Relaxed structures: P213 ZrOS(110) on Pm-3m CsHgF3(110)

2 cells of ZrOS(110) on 3 of CsHgF3(110), with [1-10] along [1-11]; the film is strained by −1.9% and −1.9% in the plane and +2.0% along its normal. The learned potential PET-MAD placed the film on the substrate, for up to three pairs of terminations. DFT then relaxed up to 6 Å on each side of the interface, with the rest of the substrate held and the rest of the film rigid, and the same atoms of each slab alone.

The interface (21 Cs, 63 F, 21 Hg, 40 O, 40 S and 40 Zr atoms), relaxed in r2SCAN+rVV10:
225
Lattice="4.5725 6.4665 0 -9.145 6.4665 0 0 0 56" pbc="T T F"
F -6.861 4.933 6.544
F -2.289 4.933 6.544
F 2.284 4.933 6.544
Hg -2.285 3.244 7.767
Hg 2.288 3.244 7.767
Cs -4.574 6.312 7.83
Cs -0.002 6.312 7.83
Hg -2.285 9.711 7.767
Cs -4.574 12.778 7.83
F 0.002 2.889 7.857
F -4.57 9.356 7.857
F 0.002 9.356 7.857
F -6.858 8.072 9.178
F -2.285 8.072 9.178
F 2.287 8.072 9.178
F -6.863 4.86 9.562
F -2.291 4.86 9.562
F 2.282 4.86 9.562
F 0.005 0.113 11.018
Cs -4.571 3.266 11.015
Cs 0.002 3.266 11.015
Hg -6.856 6.524 11.023
Hg -2.283 6.524 11.023
Hg 2.289 6.524 11.023
F -4.568 6.579 11.018
F 0.005 6.579 11.018
Cs -4.571 9.732 11.015
F -2.286 1.617 12.633
F -6.859 4.85 12.633
F -2.286 4.85 12.633
F 2.286 4.85 12.633
F -6.859 8.083 12.633
F -2.286 8.083 12.633
Cs 0 0 14.249
F -4.572 3.233 14.249
Hg -2.286 3.233 14.249
F 0 3.233 14.249
Hg 2.286 3.233 14.249
Cs -4.572 6.466 14.249
Cs 0 6.466 14.249
F -4.572 9.7 14.249
Hg -2.286 9.7 14.249
F -2.286 1.617 15.866
F -6.859 4.85 15.866
F -2.286 4.85 15.866
F 2.286 4.85 15.866
F -6.859 8.083 15.866
F -2.286 8.083 15.866
F 0 0 17.483
Cs -4.572 3.233 17.483
Cs 0 3.233 17.483
Hg -6.859 6.466 17.483
F -4.572 6.466 17.483
Hg -2.286 6.467 17.483
F 0 6.466 17.483
Hg 2.286 6.466 17.483
Cs -4.572 9.7 17.483
F -2.286 1.617 19.099
F -6.859 4.85 19.099
F -2.286 4.85 19.099
F 2.286 4.85 19.099
F -6.859 8.083 19.099
F -2.286 8.083 19.099
Cs 0 0 20.716
F -4.572 3.233 20.716
Hg -2.286 3.233 20.716
F 0 3.233 20.716
Hg 2.286 3.233 20.716
Cs -4.572 6.466 20.716
Cs 0 6.466 20.716
F -4.572 9.7 20.716
Hg -2.286 9.7 20.716
F -2.286 1.617 22.332
F -6.859 4.85 22.332
F -2.286 4.85 22.332
F 2.286 4.85 22.332
F -6.859 8.083 22.332
F -2.286 8.083 22.332
F 0.013 6.441 23.729
Cs -0.018 3.163 23.789
F -4.608 12.793 23.822
Cs -4.58 3.325 23.875
Hg 2.311 6.433 23.888
F -4.499 6.55 23.919
Hg -6.832 6.47 23.967
Hg -2.272 6.543 23.974
Cs -4.519 9.653 24.073
F -2.204 4.921 25.499
F 2.388 7.962 25.478
F -2.315 11.3 25.459
F -6.8 8.049 25.598
F -2.433 8.192 25.951
F 2.381 4.481 26.103
F -0.194 3.007 26.603
Cs 0.246 6.413 26.569
F 0.196 9.481 26.71
Cs -4.534 12.775 26.849
Cs -4.737 6.159 27.151
Hg -2.2 3.388 27.298
Hg 1.93 3.002 27.558
Hg -1.825 9.037 27.868
F -1.825 6.505 28.402
F -4.473 8.915 28.495
F -2.746 11.172 28.63
F 0.265 4.809 28.966
S -7.164 7.833 29.267
S -2.737 4.17 29.51
S -0.737 8.639 30.023
S 3.752 5.337 30.055
Zr -0.85 6.005 30.131
O -0.904 1.948 30.196
O -5.419 5.525 30.267
Zr -5.319 9.359 30.283
Zr -2.747 11.623 30.653
Zr -2.738 1.976 30.88
O 1.058 6.526 30.873
O -3.393 9.668 30.894
O -2.467 6.558 31.34
O 2.118 3.345 31.4
Zr 0.547 2.004 31.521
Zr -4.05 5.243 31.618
O -7.897 6.603 32.057
O -3.404 3.356 32.244
S -0.493 4.378 32.225
Zr 1.963 5.211 32.206
S -5.034 7.656 32.284
Zr -2.574 8.399 32.273
S -1.6 10.824 32.911
S -1.552 1.112 32.968
S -0.413 7.596 33.557
S -4.995 10.851 33.554
S 1.458 2.251 34.226
Zr -3.104 2.935 34.245
Zr -7.684 6.179 34.158
O 1.47 5.336 34.252
S -3.11 5.505 34.258
O -3.096 8.584 34.276
Zr -0.498 5.24 34.844
Zr -5.08 8.476 34.855
O -1.25 3.332 35.029
O -5.822 6.566 35.029
O -0.086 0.123 35.532
O -4.659 3.357 35.532
Zr 2.93 5.247 35.724
Zr -1.642 8.481 35.724
Zr -0.321 2.013 36.339
Zr -4.894 5.246 36.339
O -1.095 6.58 36.305
S 1.831 7.624 36.323
O -5.668 9.814 36.305
S -2.741 10.857 36.323
S 0.714 4.394 36.983
S -3.859 7.627 36.983
S -2.722 4.387 37.691
S -7.294 7.62 37.691
Zr -0.821 6.152 38.337
Zr -5.393 9.385 38.337
O -0.814 2.131 38.371
O -5.386 5.364 38.371
S 3.751 5.486 38.352
S -0.822 8.719 38.352
Zr -2.788 2.015 38.952
Zr -7.361 5.248 38.952
O 1.037 6.566 39.147
O -3.536 9.799 39.147
O 2.2 3.357 39.65
O -2.373 6.59 39.65
Zr 0.644 2.014 39.841
Zr -3.929 5.247 39.841
O -3.382 3.347 40.423
S -0.455 4.391 40.44
O -7.954 6.58 40.423
S -5.028 7.624 40.44
Zr 1.965 5.246 40.456
Zr -2.607 8.479 40.456
S -1.573 1.16 41.1
S -6.145 4.394 41.1
S -0.436 7.62 41.809
S -5.008 10.853 41.809
S 1.464 2.252 42.469
Zr -3.107 2.919 42.455
O 1.473 5.364 42.488
S -3.108 5.486 42.469
Zr -7.679 6.152 42.455
O -3.1 8.598 42.488
Zr -0.502 5.248 43.07
Zr -5.074 8.481 43.07
O -1.25 3.332 43.264
O -5.822 6.566 43.264
O -0.086 0.123 43.767
O -4.659 3.357 43.767
Zr 2.93 5.247 43.958
Zr -1.642 8.481 43.958
O -1.104 6.567 44.534
O -5.677 9.8 44.534
Zr -0.354 2.002 44.586
Zr -4.927 5.236 44.586
S 1.825 7.625 44.555
S -2.747 10.858 44.555
S 0.728 4.369 45.262
S -3.845 7.603 45.262
S -2.716 4.391 45.905
S -7.288 7.625 45.905
S 3.742 5.463 46.526
Zr -0.845 6.106 46.549
S -0.83 8.696 46.526
Zr -5.418 9.34 46.549
O -0.816 2.121 46.643
O -5.388 5.354 46.643
Zr -2.78 2.096 47.321
Zr -7.353 5.33 47.321
O 0.97 6.624 47.336
O -3.602 9.857 47.336
Zr 0.66 1.996 48.056
Zr -3.912 5.229 48.056
O -2.183 6.487 48.057
O -6.755 9.721 48.057
Zr 1.985 5.291 48.407
Zr -2.588 8.525 48.407
O -3.324 3.458 48.622
O -7.897 6.691 48.622
S -0.202 4.325 48.968
S -4.775 7.558 48.968
S 2.952 7.378 49.41
S -1.621 10.611 49.41

The strained slab of P213 ZrOS(110) alone (40 O, 40 S and 40 Zr atoms), relaxed in r2SCAN+rVV10:
120
Lattice="4.5725 6.4665 0 -9.145 6.4665 0 0 0 33.6" pbc="T T F"
S -2.481 4.532 6.809
S -7.053 7.765 6.81
S -0.668 8.537 7.216
S -5.242 11.771 7.22
O -0.882 2.056 7.58
O -5.454 5.289 7.58
Zr -0.864 6.154 7.784
Zr -5.436 9.386 7.785
Zr -2.755 2.036 8.131
Zr -7.327 5.269 8.132
O 1.193 6.462 8.168
O -3.38 9.695 8.168
Zr 0.58 2.004 8.874
O 2.141 3.425 8.875
Zr -3.992 5.237 8.873
O -2.431 6.659 8.874
O -3.375 3.369 9.553
O -7.947 6.603 9.554
S -0.435 4.423 9.668
Zr 2 5.311 9.656
S -5.008 7.656 9.669
Zr -2.573 8.544 9.656
S -1.56 1.174 10.299
S -6.133 4.407 10.3
S -0.397 7.632 10.94
S -4.969 10.865 10.94
S 1.478 2.275 11.639
Zr -3.093 2.967 11.601
S -3.095 5.508 11.639
Zr -7.665 6.2 11.601
O 1.492 5.392 11.673
O -3.08 8.625 11.673
Zr -0.492 5.258 12.254
Zr -5.065 8.491 12.254
O -1.233 3.352 12.43
O -5.805 6.585 12.43
O -0.07 0.143 12.933
O -4.642 3.376 12.933
Zr 2.947 5.267 13.124
Zr -1.625 8.5 13.124
Zr -0.304 2.033 13.739
Zr -4.877 5.266 13.739
O -1.079 6.6 13.706
S 1.848 7.644 13.723
O -5.651 9.834 13.706
S -2.725 10.877 13.723
S 0.731 4.413 14.383
S -3.842 7.646 14.383
S -2.705 4.407 15.091
S -7.278 7.64 15.091
Zr -0.804 6.171 15.738
Zr -5.376 9.405 15.738
O -0.797 2.151 15.771
O -5.369 5.384 15.771
S 3.767 5.505 15.752
S -0.805 8.739 15.752
Zr -2.771 2.034 16.352
Zr -7.344 5.268 16.352
O 1.053 6.585 16.547
O -3.519 9.819 16.547
O 2.217 3.376 17.05
O -2.356 6.61 17.05
Zr 0.661 2.034 17.241
Zr -3.912 5.267 17.241
O -3.365 3.367 17.823
S -0.438 4.411 17.84
O -7.937 6.6 17.823
S -5.011 7.644 17.84
Zr 1.982 5.266 17.857
Zr -2.591 8.499 17.857
S -1.556 1.18 18.5
S -6.128 4.413 18.5
S -0.419 7.64 19.209
S -4.991 10.873 19.209
S 1.481 2.272 19.869
Zr -3.09 2.938 19.855
O 1.49 5.384 19.888
S -3.092 5.505 19.869
Zr -7.663 6.171 19.855
O -3.083 8.618 19.888
Zr -0.485 5.268 20.47
Zr -5.058 8.501 20.47
O -1.233 3.352 20.665
O -5.805 6.585 20.665
O -0.07 0.143 21.168
O -4.642 3.376 21.168
Zr 2.947 5.267 21.359
Zr -1.625 8.5 21.359
O -1.087 6.586 21.934
O -5.66 9.82 21.934
Zr -0.338 2.022 21.986
Zr -4.91 5.255 21.986
S 1.842 7.644 21.956
S -2.73 10.878 21.956
S 0.744 4.389 22.662
S -3.828 7.622 22.662
S -2.699 4.411 23.305
S -7.271 7.644 23.305
S 3.759 5.483 23.926
Zr -0.829 6.126 23.949
S -0.813 8.716 23.926
Zr -5.401 9.359 23.949
O -0.799 2.141 24.044
O -5.372 5.374 24.044
Zr -2.764 2.116 24.721
Zr -7.336 5.349 24.721
O 0.987 6.644 24.736
O -3.586 9.877 24.736
Zr 0.677 2.016 25.456
Zr -3.895 5.249 25.456
O -2.166 6.507 25.457
O -6.739 9.741 25.457
Zr 2.002 5.311 25.807
Zr -2.571 8.545 25.807
O -3.308 3.478 26.023
O -7.88 6.711 26.023
S -0.185 4.345 26.368
S -4.758 7.578 26.368
S 2.969 7.397 26.81
S -1.604 10.631 26.81
